Relaxed crystal structures

IrP3O9 (Cc), relaxed in HSE06:
{"group": "Cc", "cell": {"a": 13.187, "b": 19.292, "c": 9.448, "beta": 127.07}, "sites": [["Ir", "4a", 0, 0.0805, 0], ["Ir", "4a", 0.0026, 0.4125, 0.0039], ["Ir", "4a", 0.4819, 0.2546, 0.9719], ["P", "4a", 0.1262, 0.1968, 0.3052], ["P", "4a", 0.1289, 0.1357, 0.8098], ["P", "4a", 0.1453, 0.4737, 0.8383], ["P", "4a", 0.2271, 0.3545, 0.7155], ["P", "4a", 0.25, 0.3135, 0.2538], ["P", "4a", 0.2638, 0.0189, 0.77], ["P", "4a", 0.3493, 0.1369, 0.6573], ["P", "4a", 0.3527, 0.1966, 0.1579], ["P", "4a", 0.3666, 0.4679, 0.6827], ["O", "4a", 0.0121, 0.2101, 0.2983], ["O", "4a", 0.0234, 0.1122, 0.8148], ["O", "4a", 0.0432, 0.4669, 0.86], ["O", "4a", 0.0932, 0.1689, 0.6438], ["O", "4a", 0.0988, 0.1661, 0.1405], ["O", "4a", 0.1303, 0.3105, 0.5637], ["O", "4a", 0.136, 0.3379, 0.078], ["O", "4a", 0.132, 0.4685, 0.2242], ["O", "4a", 0.1578, 0.4024, 0.7685], ["O", "4a", 0.158, 0.0202, 0.1156], ["O", "4a", 0.2103, 0.2638, 0.3481], ["O", "4a", 0.2195, 0.148, 0.4676], ["O", "4a", 0.2188, 0.0728, 0.848], ["O", "4a", 0.2207, 0.1861, 0.9705], ["O", "4a", 0.2729, 0.4049, 0.6306], ["O", "4a", 0.2799, 0.479, 0.0261], ["O", "4a", 0.326, 0.0619, 0.6978], ["O", "4a", 0.33, 0.2676, 0.2172], ["O", "4a", 0.3363, 0.3222, 0.8825], ["O", "4a", 0.3374, 0.365, 0.3906], ["O", "4a", 0.3591, 0.1852, 0.7876], ["O", "4a", 0.3712, 0.1404, 0.2789], ["O", "4a", 0.3672, 0.0177, 0.4346], ["O", "4a", 0.3997, 0.4961, 0.8527], ["O", "4a", 0.458, 0.1378, 0.6479], ["O", "4a", 0.4574, 0.2089, 0.1431], ["O", "4a", 0.4773, 0.4483, 0.6856]]}

VO(PO4) (Pnma), relaxed in HSE06:
{"group": "Pnma", "cell": {"a": 8.017, "b": 6.123, "c": 7.173}, "sites": [["V", "4c", 0.1842, 0.25, 0.2131], ["P", "4c", 0.8771, 0.25, 0.8973], ["O", "4c", 0.7302, 0.25, 0.037], ["O", "4c", 0.0434, 0.25, 0.9995], ["O", "8d", 0.1362, 0.5496, 0.2284], ["O", "4c", 0.36, 0.25, 0.1269]]}

Ba3MnO4(PO4) (R3m), relaxed in HSE06:
{"group": "R3m", "cell": {"a": 5.679, "c": 21.247}, "sites": [["Ba", "3a", 0, 0, 0], ["Ba", "3a", 0, 0, 0.2082], ["Ba", "3a", 0, 0, 0.7909], ["P", "3a", 0, 0, 0.4058], ["Mn", "3a", 0, 0, 0.5917], ["O", "3a", 0, 0, 0.3334], ["O", "3a", 0, 0, 0.6694], ["O", "9b", 0.8517, 0.1483, 0.4305], ["O", "9b", 0.1608, 0.8392, 0.5648]]}

KBa2CrO4(PO4) (R3m), relaxed in HSE06:
{"group": "R3m", "cell": {"a": 5.639, "c": 21.564}, "sites": [["Ba", "3a", 0, 0, 0], ["K", "3a", 0, 0, 0.2033], ["Ba", "3a", 0, 0, 0.79], ["P", "3a", 0, 0, 0.401], ["Cr", "3a", 0, 0, 0.588], ["O", "3a", 0, 0, 0.3301], ["O", "3a", 0, 0, 0.6632], ["O", "9b", 0.8511, 0.1489, 0.426], ["O", "9b", 0.1571, 0.8429, 0.5631]]}

BiCu2O2(PO4) (Pnma), relaxed in HSE06:
{"group": "Pnma", "cell": {"a": 11.89, "b": 5.166, "c": 7.838}, "sites": [["Bi", "4c", 0.1064, 0.25, 0.0272], ["Cu", "4c", 0.089, 0.75, 0.6852], ["Cu", "4c", 0.069, 0.75, 0.317], ["P", "4c", 0.1975, 0.25, 0.4611], ["O", "8d", 0.9938, 0.0039, 0.1769], ["O", "8d", 0.1243, 0.4969, 0.4927], ["O", "4c", 0.2996, 0.25, 0.5759], ["O", "4c", 0.2318, 0.25, 0.2732]]}
